Relaxed structures: Fm-3m BaSe(100) on R-3m AgScO2(01-12)

2 cells of BaSe(100) on 2 of AgScO2(01-12), with [010] along [2-1-10]; the film is strained by −2.2% and −3.2% in the plane and +1.1% along its normal. The learned potential PET-MAD placed the film on the substrate, for up to three pairs of terminations. DFT then relaxed up to 6 Å on each side of the interface, with the rest of the substrate held and the rest of the film rigid, and the same atoms of each slab alone.

The interface (14 Ag, 12 Ba, 28 O, 14 Sc and 12 Se atoms), relaxed in r2SCAN+rVV10:
80
Lattice="6.3988 0 0 0 6.4604 0 0 0 50.4" pbc="T T F"
O 3.198 3.623 7.159
O 6.398 3.623 7.159
Ag 3.199 1.649 7.739
Ag 6.398 1.649 7.739
Sc 1.601 4.682 7.749
Sc 4.8 4.682 7.749
O 0 6.079 8.184
O 3.2 6.079 8.184
O 1.6 4.469 9.762
O 4.8 4.469 9.762
Ag 1.601 2.486 10.344
Ag 4.8 2.486 10.344
Sc 0 5.757 10.268
Sc 3.199 5.757 10.268
O 1.601 0.5 10.879
O 4.8 0.5 10.879
O 0 5.272 12.339
O 3.199 5.272 12.339
Sc 1.6 0.061 12.929
Sc 4.799 0.061 12.929
Ag 0 3.292 12.929
Ag 3.199 3.292 12.929
O 0 1.311 13.52
O 3.199 1.311 13.52
O 1.6 6.064 14.994
O 4.799 6.064 14.994
Sc 0 0.854 15.585
Sc 3.199 0.854 15.585
Ag 1.6 4.084 15.585
Ag 4.799 4.084 15.585
O 1.6 2.103 16.175
O 4.799 2.103 16.175
O 0 0.396 17.649
O 3.199 0.396 17.649
Sc 1.6 1.646 18.24
Sc 4.799 1.646 18.24
Ag 0 4.876 18.24
Ag 3.199 4.876 18.24
O 0 2.896 18.83
O 3.199 2.896 18.83
O 1.601 1.172 20.304
O 4.799 1.217 20.287
Ag 4.8 5.704 20.798
Sc 0.013 2.415 20.898
Sc 3.188 2.417 20.896
Ag 1.602 5.636 20.897
O 4.801 3.735 21.356
O 1.6 3.639 21.485
O 3.307 2.071 22.973
O 6.295 2.068 22.975
Sc 4.8 3.598 23.344
Ag 3.264 0.044 23.421
Ag 6.338 0.041 23.427
Sc 1.601 3.212 23.567
O 0.09 4.521 24.017
O 3.113 4.525 24.016
Se 1.618 2.142 26.282
Ba 1.618 5.376 26.383
Ba 4.82 2.198 26.741
Se 4.816 5.498 26.834
Ba 1.622 2.177 29.887
Se 4.822 2.2 29.941
Se 1.621 5.404 29.895
Ba 4.82 5.428 29.974
Se 1.623 2.188 33.261
Ba 4.823 2.188 33.261
Ba 1.623 5.418 33.261
Se 4.823 5.418 33.261
Ba 1.623 2.188 36.6
Se 4.823 2.188 36.6
Se 1.623 5.418 36.6
Ba 4.823 5.418 36.6
Se 1.627 2.192 39.942
Ba 4.825 2.192 39.944
Ba 1.625 5.422 39.944
Se 4.827 5.422 39.942
Ba 1.627 2.191 43.214
Se 4.828 2.192 43.23
Se 1.629 5.422 43.23
Ba 4.826 5.421 43.214

The strained slab of Fm-3m BaSe(100) alone (12 Ba and 12 Se atoms), relaxed in r2SCAN+rVV10:
24
Lattice="6.3988 0 0 0 6.4604 0 0 0 30.24" pbc="T T F"
Se 1.635 2.196 6.821
Ba 4.833 2.195 6.838
Ba 1.634 5.425 6.838
Se 4.835 5.426 6.821
Ba 1.631 2.194 10.106
Se 4.832 2.195 10.108
Se 1.632 5.425 10.108
Ba 4.83 5.424 10.106
Se 1.63 2.191 13.449
Ba 4.83 2.191 13.449
Ba 1.63 5.422 13.449
Se 4.83 5.422 13.449
Ba 1.63 2.191 16.789
Se 4.83 2.191 16.789
Se 1.63 5.422 16.789
Ba 4.83 5.422 16.789
Se 1.634 2.196 20.131
Ba 4.832 2.195 20.133
Ba 1.632 5.425 20.133
Se 4.834 5.426 20.131
Ba 1.633 2.195 23.402
Se 4.835 2.196 23.419
Se 1.635 5.426 23.419
Ba 4.833 5.425 23.402
